Relaxed structures: Pnma LaInO3(110) on Pnnm FeP2(001)

1 cell of LaInO3(110) on 2 of FeP2(001), with [001] along [010]; the film is strained by −1.8% and −3.1% in the plane and +2.2% along its normal. The learned potential PET-MAD placed the film on the substrate, for up to three pairs of terminations. DFT then relaxed up to 6 Å on each side of the interface, with the rest of the substrate held and the rest of the film rigid, and the same atoms of each slab alone.

The interface (34 Fe, 16 In, 16 La, 48 O and 68 P atoms), relaxed in r2SCAN+rVV10:
182
Lattice="0 5.6211 0 -9.8365 0 0 0 0 56" pbc="T T F"
P -5.71 3.601 6.747
P -0.792 3.601 6.747
Fe -9.833 0.001 6.763
Fe -4.915 0.001 6.763
P -9.035 2.02 6.751
P -4.117 2.02 6.751
P -6.534 0.743 7.949
P -1.616 0.743 7.949
P -8.213 4.885 7.945
P -3.294 4.885 7.945
Fe -7.375 2.813 7.974
Fe -2.457 2.813 7.974
Fe -9.834 0.002 9.375
Fe -4.915 0.002 9.375
P -8.996 2.074 9.352
P -4.078 2.074 9.352
P -5.756 3.555 9.351
P -0.838 3.555 9.351
P -6.535 0.731 10.691
P -1.617 0.731 10.691
Fe -7.377 2.811 10.694
Fe -2.459 2.811 10.694
P -8.218 4.89 10.691
P -3.299 4.89 10.691
Fe -4.918 0 12.035
Fe 0 0 12.035
P -8.996 2.076 12.035
P -4.078 2.076 12.035
P -5.758 3.545 12.035
P -0.84 3.545 12.035
P -6.537 0.735 13.391
P -1.619 0.735 13.391
Fe -7.377 2.811 13.391
Fe -2.459 2.811 13.391
P -8.217 4.886 13.391
P -3.299 4.886 13.391
Fe -4.918 0 14.746
Fe 0 0 14.746
P -8.996 2.076 14.746
P -4.078 2.076 14.746
P -5.758 3.545 14.746
P -0.84 3.545 14.746
P -6.537 0.735 16.102
P -1.619 0.735 16.102
Fe -7.377 2.811 16.102
Fe -2.459 2.811 16.102
P -8.217 4.886 16.102
P -3.299 4.886 16.102
Fe -4.918 0 17.457
Fe 0 0 17.457
P -8.996 2.076 17.457
P -4.078 2.076 17.457
P -5.758 3.545 17.457
P -0.84 3.545 17.457
P -6.537 0.735 18.812
P -1.619 0.735 18.812
Fe -7.377 2.811 18.812
Fe -2.459 2.811 18.812
P -8.217 4.886 18.812
P -3.299 4.886 18.812
Fe -4.918 0 20.168
Fe 0 0 20.168
P -8.996 2.076 20.168
P -4.078 2.076 20.168
P -5.758 3.545 20.168
P -0.84 3.545 20.168
P -6.537 0.735 21.523
P -1.619 0.735 21.523
Fe -7.377 2.811 21.523
Fe -2.459 2.811 21.523
P -8.217 4.886 21.523
P -3.299 4.886 21.523
Fe -4.918 0 22.878
Fe 0 0 22.878
P -8.996 2.076 22.878
P -4.078 2.076 22.878
P -5.758 3.545 22.878
P -0.84 3.545 22.878
P -6.537 0.736 24.232
P -1.618 0.736 24.23
Fe -7.375 2.815 24.229
Fe -2.468 2.807 24.244
P -8.219 4.885 24.227
P -3.305 4.882 24.241
Fe -9.828 0.009 25.564
P -8.985 2.087 25.595
P -4.096 2.072 25.569
P -5.781 3.548 25.603
P -0.831 3.549 25.599
Fe -4.928 5.607 25.591
P -1.611 0.727 26.913
P -6.548 0.737 26.96
Fe -7.388 2.814 26.952
Fe -2.442 2.791 26.961
P -8.286 4.903 27.002
P -3.326 4.861 26.999
P -4.064 1.98 28.116
Fe -0.054 0.16 28.262
Fe -4.961 5.608 28.297
P -8.923 2.171 28.436
P -5.69 3.393 28.415
P -0.867 3.632 28.447
O -5.641 0.109 30.016
O -8.326 2.314 29.972
O -0.227 0.376 30.096
La -7.857 4.745 30.171
In -6.168 1.993 30.788
In -1.398 4.418 30.849
O -2.798 3.129 31.574
O -9.466 4.001 31.981
La -4.491 4.723 32.029
O -7.627 0.731 32.087
O -6.62 3.618 32.131
La -9.766 1.671 32.184
O -4.877 1.371 32.411
O -2.064 0.159 32.521
In -3.043 1.928 33.307
In -8.028 4.677 33.41
O -4.111 3.637 34.1
La -6.185 1.986 34.318
O -1.252 2.533 34.258
O -9.414 0.208 34.517
O -8.256 3.023 34.696
La -1.667 4.791 34.81
O -6.519 5.332 34.775
O -3.687 0.812 35.088
In -9.688 1.9 35.802
In -4.771 4.712 35.803
O -5.811 2.971 36.48
O -2.995 4.08 36.812
La -7.877 4.624 36.763
O -1.244 0.8 37
O -0.143 3.602 37.073
O -8.216 1.278 37.25
La -3.357 1.8 37.305
O -5.408 0.156 37.588
In -6.455 1.9 38.264
In -1.539 4.712 38.265
O -7.503 3.646 38.941
La -9.553 2.003 39.224
O -4.695 2.522 39.278
O -2.934 0.196 39.459
O -1.829 3.001 39.529
O -0.081 5.343 39.719
La -5.038 4.797 39.768
O -7.098 0.83 40.049
In -3.223 1.9 40.727
In -8.142 4.712 40.728
O -9.182 2.971 41.405
O -6.366 4.08 41.736
La -1.411 4.624 41.688
O -4.616 0.8 41.925
O -3.515 3.602 41.997
O -1.751 1.278 42.174
La -6.728 1.8 42.229
O -8.78 0.156 42.513
In -9.826 1.9 43.188
In -4.91 4.712 43.19
O -1.061 3.664 43.886
La -3.076 2.014 44.116
O -8.078 2.518 44.198
O -6.362 0.184 44.275
O -5.183 2.98 44.461
La -8.448 4.791 44.684
O -3.521 5.372 44.732
O -0.687 0.866 44.929
In -6.594 1.813 45.59
In -1.733 4.793 45.689
O -2.711 3.005 46.351
O -9.801 4.186 46.647
O -8.046 0.729 46.785
O -6.926 3.526 46.798
La -4.827 4.451 46.758
O -5.206 1.08 47.065
La -0.23 1.881 47.092
O -2.121 0.325 47.58
In -3.426 1.787 47.947
In -8.288 4.573 48.094
O -4.562 3.151 48.828
O -8.824 2.699 48.904
La -6.69 1.882 48.977
O -6.934 5.344 49.372

The strained slab of Pnma LaInO3(110) alone (16 In, 16 La and 48 O atoms), relaxed in r2SCAN+rVV10:
80
Lattice="0 5.6211 0 -9.8365 0 0 0 0 33.6" pbc="T T F"
O -7.657 2.553 6.915
La -7.925 4.7 7.265
O -5.796 5.518 7.381
O -0.197 0.362 7.462
In -6.315 1.768 8.198
In -1.351 4.62 8.334
O -2.666 3.168 8.711
O -9.41 3.905 9.209
La -4.562 4.69 9.214
O -7.673 0.718 9.488
La -9.759 1.656 9.54
O -6.561 3.528 9.514
O -4.805 1.378 9.644
O -2.054 0.21 9.93
In -3.037 1.989 10.592
In -8.014 4.625 10.686
O -4.078 3.678 11.365
O -1.249 2.568 11.55
La -6.163 1.982 11.621
O -9.415 0.177 11.828
O -8.252 3.002 12.003
O -6.525 5.328 12.078
La -1.686 4.822 12.162
O -3.712 0.856 12.396
In -9.696 1.907 13.099
In -4.778 4.719 13.1
O -5.818 2.978 13.777
O -3.003 4.087 14.108
La -7.884 4.631 14.059
O -1.252 0.807 14.296
O -0.151 3.61 14.369
O -8.223 1.285 14.546
La -3.365 1.808 14.601
O -5.416 0.163 14.885
In -6.463 1.907 15.56
In -1.547 4.719 15.562
O -7.511 3.653 16.237
La -9.56 2.01 16.52
O -4.702 2.53 16.575
O -2.941 0.203 16.756
O -1.837 3.008 16.826
O -0.089 5.35 17.016
La -5.045 4.804 17.064
O -7.105 0.837 17.345
In -3.23 1.907 18.023
In -8.149 4.719 18.025
O -9.19 2.978 18.701
O -6.374 4.087 19.033
La -1.419 4.631 18.984
O -4.623 0.807 19.221
O -3.522 3.61 19.294
O -1.758 1.285 19.471
La -6.736 1.808 19.526
O -8.787 0.163 19.81
In -9.834 1.907 20.485
In -4.918 4.719 20.486
O -1.068 3.671 21.182
La -3.083 2.021 21.413
O -8.085 2.525 21.494
O -6.37 0.191 21.571
O -5.191 2.987 21.758
La -8.455 4.798 21.981
O -3.528 5.379 22.029
O -0.694 0.873 22.226
In -6.602 1.82 22.887
In -1.741 4.8 22.986
O -2.718 3.012 23.647
O -9.808 4.193 23.943
O -8.054 0.737 24.081
O -6.934 3.533 24.094
La -4.834 4.458 24.055
O -5.213 1.088 24.361
La -0.237 1.888 24.388
O -2.128 0.333 24.877
In -3.434 1.794 25.243
In -8.295 4.58 25.391
O -4.569 3.159 26.125
O -8.831 2.706 26.2
La -6.698 1.889 26.274
O -6.942 5.351 26.669

The interface (34 Fe, 16 In, 16 La, 48 O and 68 P atoms), relaxed in r2SCAN+rVV10:
182
Lattice="0 5.6211 0 -9.8365 0 0 0 0 56" pbc="T T F"
Fe -9.833 0.001 6.686
Fe -4.915 0.001 6.686
P -9.035 2.02 6.673
P -4.117 2.02 6.673
P -5.71 3.601 6.669
P -0.792 3.601 6.669
P -6.534 0.743 7.871
P -1.616 0.743 7.871
Fe -7.375 2.813 7.897
Fe -2.457 2.813 7.897
P -8.213 4.885 7.868
P -3.294 4.885 7.868
Fe -9.834 0.002 9.297
Fe -4.915 0.002 9.297
P -8.996 2.074 9.274
P -4.078 2.074 9.274
P -5.756 3.555 9.274
P -0.838 3.555 9.274
P -6.535 0.731 10.614
P -1.617 0.731 10.614
Fe -7.377 2.811 10.617
Fe -2.459 2.811 10.617
P -8.218 4.89 10.614
P -3.299 4.89 10.614
Fe -4.918 0 11.958
Fe 0 0 11.958
P -8.996 2.076 11.958
P -4.078 2.076 11.958
P -5.758 3.545 11.958
P -0.84 3.545 11.958
P -6.537 0.735 13.313
P -1.619 0.735 13.313
Fe -7.377 2.811 13.313
Fe -2.459 2.811 13.313
P -8.217 4.886 13.313
P -3.299 4.886 13.313
Fe -4.918 0 14.669
Fe 0 0 14.669
P -8.996 2.076 14.669
P -4.078 2.076 14.669
P -5.758 3.545 14.669
P -0.84 3.545 14.669
P -6.537 0.735 16.024
P -1.619 0.735 16.024
Fe -7.377 2.811 16.024
Fe -2.459 2.811 16.024
P -8.217 4.886 16.024
P -3.299 4.886 16.024
Fe -4.918 0 17.38
Fe 0 0 17.38
P -8.996 2.076 17.38
P -4.078 2.076 17.38
P -5.758 3.545 17.38
P -0.84 3.545 17.38
P -6.537 0.735 18.735
P -1.619 0.735 18.735
Fe -7.377 2.811 18.735
Fe -2.459 2.811 18.735
P -8.217 4.886 18.735
P -3.299 4.886 18.735
Fe -4.918 0 20.09
Fe 0 0 20.09
P -8.996 2.076 20.09
P -4.078 2.076 20.09
P -5.758 3.545 20.09
P -0.84 3.545 20.09
P -6.537 0.735 21.446
P -1.619 0.735 21.446
Fe -7.377 2.811 21.446
Fe -2.459 2.811 21.446
P -8.217 4.886 21.446
P -3.299 4.886 21.446
Fe -4.918 0 22.801
Fe 0 0 22.801
P -8.996 2.076 22.801
P -4.078 2.076 22.801
P -5.758 3.545 22.801
P -0.84 3.545 22.801
P -6.536 0.735 24.173
P -1.618 0.732 24.153
Fe -7.373 2.814 24.159
Fe -2.469 2.805 24.163
P -8.214 4.885 24.154
P -3.312 4.881 24.167
P -8.976 2.081 25.517
P -4.104 2.074 25.487
P -0.819 3.54 25.513
P -5.78 3.558 25.526
Fe -9.826 5.615 25.48
Fe -4.929 5.613 25.512
P -1.605 0.727 26.817
Fe -7.384 2.83 26.913
Fe -2.426 2.787 26.853
P -8.291 4.886 26.927
P -3.311 4.883 26.918
P -6.554 0.754 26.976
P -4.065 2.034 27.985
Fe -0.098 0.015 28.171
Fe -4.918 0.089 28.211
P -8.907 1.948 28.327
P -0.936 3.509 28.408
P -5.617 3.598 28.383
O -8.23 1.898 29.832
O -0.181 0.073 29.973
O -5.718 3.287 30.037
La -8.043 4.226 30.062
In -5.937 1.135 30.485
In -1.573 4.23 30.854
O -7.311 5.508 31.735
La -9.413 1.331 31.996
O -9.626 3.685 32.036
O -4.649 0.72 32.062
O -1.629 0.194 32.302
O -2.757 3.244 32.278
O -6.976 2.599 32.541
La -4.946 4.062 32.453
In -3.081 1.375 33.267
In -8.01 4.203 33.428
O -9.033 0.285 34.08
La -1.335 4.301 34.293
O -6.244 4.808 34.407
O -4.489 2.497 34.52
O -1.602 1.998 34.743
O -3.398 5.332 34.658
La -6.566 1.464 34.772
O -8.668 3.086 35.095
In -9.701 1.373 35.811
In -4.782 4.182 35.809
O -0.904 5.252 36.487
O -7.925 0.741 36.819
La -2.97 1.284 36.77
O -6.175 3.082 37.007
O -5.074 0.263 37.08
O -3.309 3.559 37.257
La -8.287 4.082 37.312
O -0.502 2.438 37.596
In -6.469 1.372 38.272
In -1.549 4.182 38.271
O -2.597 0.306 38.948
La -4.647 4.284 39.231
O -9.625 4.804 39.285
O -7.864 2.477 39.467
O -6.76 5.282 39.537
O -5.011 2.003 39.727
La -0.131 1.458 39.775
O -2.192 3.111 40.056
In -3.236 1.373 40.736
In -8.153 4.182 40.734
O -4.276 5.252 41.412
O -1.46 0.741 41.744
La -6.342 1.284 41.695
O -9.546 3.082 41.932
O -8.445 0.263 42.005
O -6.681 3.559 42.182
La -1.822 4.082 42.237
O -3.873 2.438 42.52
In -0.004 1.372 43.197
In -4.92 4.182 43.196
O -5.963 0.305 43.83
La -8.057 4.267 44.11
O -3.141 4.801 44.203
O -1.381 2.513 44.38
O -0.318 5.295 44.483
O -8.365 1.995 44.618
La -3.479 1.46 44.661
O -5.598 3.107 44.961
In -6.599 1.345 45.589
In -1.698 4.199 45.738
O -7.616 5.223 46.253
O -4.88 0.634 46.643
La -9.68 1.327 46.62
O -3.19 3.053 46.694
O -2.017 0.41 46.841
O -0.211 3.547 47.115
La -5.289 3.991 47.174
O -7.277 2.459 47.417
In -3.366 1.389 47.953
In -8.395 4.328 48.027
O -8.995 0.591 48.753
O -6.605 4.685 49.108
O -4.734 2.101 49.195
La -6.869 1.306 49.402

The strained slab of Pnma LaInO3(110) alone (16 In, 16 La and 48 O atoms), relaxed in r2SCAN+rVV10:
80
Lattice="0 5.6211 0 -9.8365 0 0 0 0 33.6" pbc="T T F"
La -7.803 4.101 6.961
O -0.12 4.907 7.045
O -8.011 1.832 7.184
O -5.625 3.397 7.554
In -6.217 1.51 8.27
In -1.442 4.216 8.339
O -7.335 5.288 8.904
O -4.558 0.734 9.172
La -9.331 1.199 9.151
O -2.763 3.224 9.473
O -1.594 0.252 9.602
O -9.707 3.473 9.591
La -4.939 4.138 9.681
O -7 2.426 10.034
In -3.085 1.392 10.564
In -8.018 4.162 10.714
O -9.027 0.293 11.347
La -1.313 4.282 11.649
O -6.253 4.812 11.682
O -4.466 2.491 11.819
O -3.404 5.335 11.925
O -1.638 2.003 12.091
La -6.561 1.459 12.189
O -8.665 3.113 12.457
In -9.703 1.377 13.108
In -4.784 4.186 13.107
O -0.907 5.257 13.785
O -7.928 0.745 14.117
La -2.973 1.289 14.068
O -6.177 3.086 14.305
O -5.076 0.267 14.378
O -3.312 3.564 14.555
La -8.29 4.086 14.61
O -0.504 2.442 14.893
In -6.472 1.377 15.57
In -1.551 4.186 15.569
O -2.6 0.311 16.246
La -4.649 4.289 16.529
O -9.627 4.809 16.583
O -7.866 2.482 16.764
O -6.762 5.287 16.834
O -5.014 2.008 17.024
La -0.134 1.462 17.073
O -2.194 3.116 17.354
In -3.238 1.377 18.033
In -8.155 4.186 18.032
O -4.278 5.257 18.71
O -1.462 0.745 19.041
La -6.344 1.289 18.993
O -9.548 3.086 19.23
O -8.447 0.267 19.302
O -6.683 3.564 19.48
La -1.824 4.086 19.534
O -3.876 2.442 19.818
In -0.006 1.377 20.495
In -4.923 4.186 20.493
O -5.965 0.31 21.127
La -8.059 4.272 21.408
O -3.144 4.806 21.501
O -1.384 2.517 21.678
O -0.32 5.3 21.781
O -8.368 2 21.916
La -3.482 1.464 21.958
O -5.601 3.111 22.259
In -6.602 1.349 22.886
In -1.701 4.204 23.036
O -7.619 5.227 23.55
O -4.883 0.639 23.941
La -9.682 1.331 23.918
O -3.192 3.058 23.992
O -2.02 0.415 24.139
O -0.213 3.551 24.413
La -5.292 3.996 24.472
O -7.279 2.463 24.715
In -3.369 1.393 25.251
In -8.397 4.333 25.325
O -8.997 0.596 26.051
O -6.608 4.689 26.406
O -4.736 2.105 26.493
La -6.872 1.311 26.7
